Relaxed structures: NaTa0.5Sb0.5O3/PbTiO3 on NdGaO3(001)

Each layer is strained to the substrate's lattice, and an alloy is one ordered cell. In a superlattice, the layers' middles were held while the interfaces relaxed.

Bulk NaTa0.5Sb0.5O3, strained in its (001) plane, started from a⁻a⁻c⁺ tilts (NaTa0.5Sb0.5O3), relaxed in r2SCAN:
{"group": "P2_1/c", "cell": {"a": 5.47, "b": 5.47, "c": 9.466, "beta": 125.28}, "sites": [["Na", "4e", 0.2547, 0.0259, 0.7503], ["O", "4e", 0.178, 0.0145, 0.2504], ["O", "4e", 0.2493, 0.7121, 0.0372], ["O", "4e", 0.3253, 0.2123, 0.0365], ["Sb", "2d", 0.5, 0, 0.5], ["Ta", "2a", 0, 0, 0]]}

Bulk NaTa0.5Sb0.5O3, strained in its (001) plane, started from a⁻a⁻c⁻ tilts (NaTa0.5Sb0.5O3), relaxed in r2SCAN:
{"group": "P-1", "cell": {"a": 5.463, "b": 5.464, "c": 5.47, "alpha": 60.32, "beta": 60.32, "gamma": 60.08}, "sites": [["Na", "2i", 0.248, 0.2524, 0.2495], ["O", "2i", 0.1846, 0.3161, 0.7499], ["O", "2i", 0.2458, 0.8197, 0.2551], ["O", "2i", 0.3204, 0.7445, 0.755], ["Sb", "1h", 0.5, 0.5, 0.5], ["Ta", "1a", 0, 0, 0]]}

A superlattice of the two layers (11 Na, 72 O, 13 Pb, 5 Sb, 6 Ta and 13 Ti atoms), relaxed in r2SCAN:
120
Lattice="5.47 0 0 0 5.47 0 -0.0082 -0.0032 47.2594" pbc="T T T"
Ta 5.46 5.417 0.04
O 3.932 1.221 0.143
Ti 2.685 2.674 0.092
O 4.268 3.93 0.158
Na 5.443 2.6 1.892
O 2.417 2.783 1.935
Na 2.738 5.331 1.885
O 0.346 0.08 1.954
O 3.87 1.132 3.596
O 4.324 3.876 3.592
Ta 2.734 2.728 3.872
Sb 5.457 5.465 3.882
O 1.141 1.574 4.146
O 1.573 4.308 4.139
Na 2.706 0.14 5.798
O 3.129 2.654 5.808
Na 0.019 2.875 5.798
O 5.068 5.382 5.801
O 1.157 1.575 7.44
O 1.577 4.309 7.446
Ta 5.467 0 7.728
Sb 2.732 2.735 7.728
O 3.887 1.161 8.01
O 4.307 3.895 8.016
O 0.392 0.079 9.663
Na 5.442 2.593 9.663
O 2.336 2.814 9.657
Na 2.755 5.328 9.657
O 3.891 1.16 11.304
O 4.31 3.896 11.31
Sb 5.466 0 11.592
Ta 2.731 2.735 11.592
O 1.151 1.574 11.874
O 1.571 4.31 11.88
Na 2.706 0.142 13.527
O 3.126 2.656 13.527
Na 0.019 2.877 13.521
O 5.069 5.391 13.521
O 1.146 1.576 15.163
O 1.578 4.313 15.198
Ta 5.455 0.003 15.452
Sb 2.73 2.731 15.45
O 3.867 1.143 15.71
O 4.313 3.881 15.738
O 0.335 0.111 17.391
Na 5.459 2.614 17.394
O 2.367 2.767 17.375
Na 2.729 5.338 17.372
O 3.855 1.134 19.11
O 4.309 3.892 19.078
Sb 5.464 0.006 19.324
Ta 2.718 2.739 19.323
O 1.588 4.34 19.46
O 1.105 1.616 19.581
O 2.953 2.741 21.279
O 5.242 5.369 21.28
Pb 2.757 0.069 21.475
Na 0.014 2.836 21.473
O 1.258 1.427 23.149
O 1.394 4.132 23.224
Ti 0.035 0.072 23.281
Ti 2.784 2.811 23.275
O 3.974 1.248 23.355
O 4.138 4.022 23.382
Pb 0.086 2.86 25.249
Pb 2.82 0.124 25.295
O 2.616 2.663 25.276
O 0.043 5.446 25.263
O 4.15 1.405 27.238
O 3.992 4.161 27.232
Ti 0.042 0.061 27.269
O 1.447 1.237 27.318
Ti 2.757 2.797 27.263
O 1.224 3.955 27.286
Pb 2.78 0.065 29.268
O 2.73 2.71 29.265
Pb 0.031 2.801 29.26
O 5.422 5.43 29.265
Ti 5.462 -0.001 31.255
O 3.959 1.231 31.257
O 1.224 1.501 31.253
Ti 2.727 2.734 31.255
O 4.229 3.966 31.257
O 1.494 4.236 31.253
O -0.004 -0.001 33.255
Pb 2.726 -0.001 33.255
O 2.723 2.734 33.255
Pb 5.462 2.734 33.255
Ti 5.462 -0.002 35.256
O 1.494 1.231 35.258
O 4.229 1.501 35.254
Ti 2.727 2.733 35.256
O 1.224 3.966 35.258
O 3.959 4.236 35.254
Pb 2.727 -0.002 37.257
O 5.458 -0.002 37.257
O 2.731 2.733 37.257
Pb 5.461 2.733 37.257
O 1.218 1.537 39.228
O 1.502 4.28 39.225
Ti -0.006 5.414 39.227
O 3.99 1.289 39.278
Ti 2.713 2.676 39.274
O 4.213 4.026 39.272
Pb 5.453 2.61 41.238
O 2.67 2.807 41.231
Pb 2.703 5.331 41.239
O 0.062 0.058 41.251
O 4.186 1.488 43.181
O 4.023 4.221 43.174
Ti 5.442 5.405 43.197
O 1.4 1.365 43.309
Ti 2.728 2.665 43.302
O 1.323 4.11 43.306
Pb 5.435 2.647 45.197
O 2.872 2.794 45.219
Pb 2.705 5.362 45.202
O 5.329 0.033 45.268
O 1.194 1.56 47.081
O 1.56 4.281 47.096
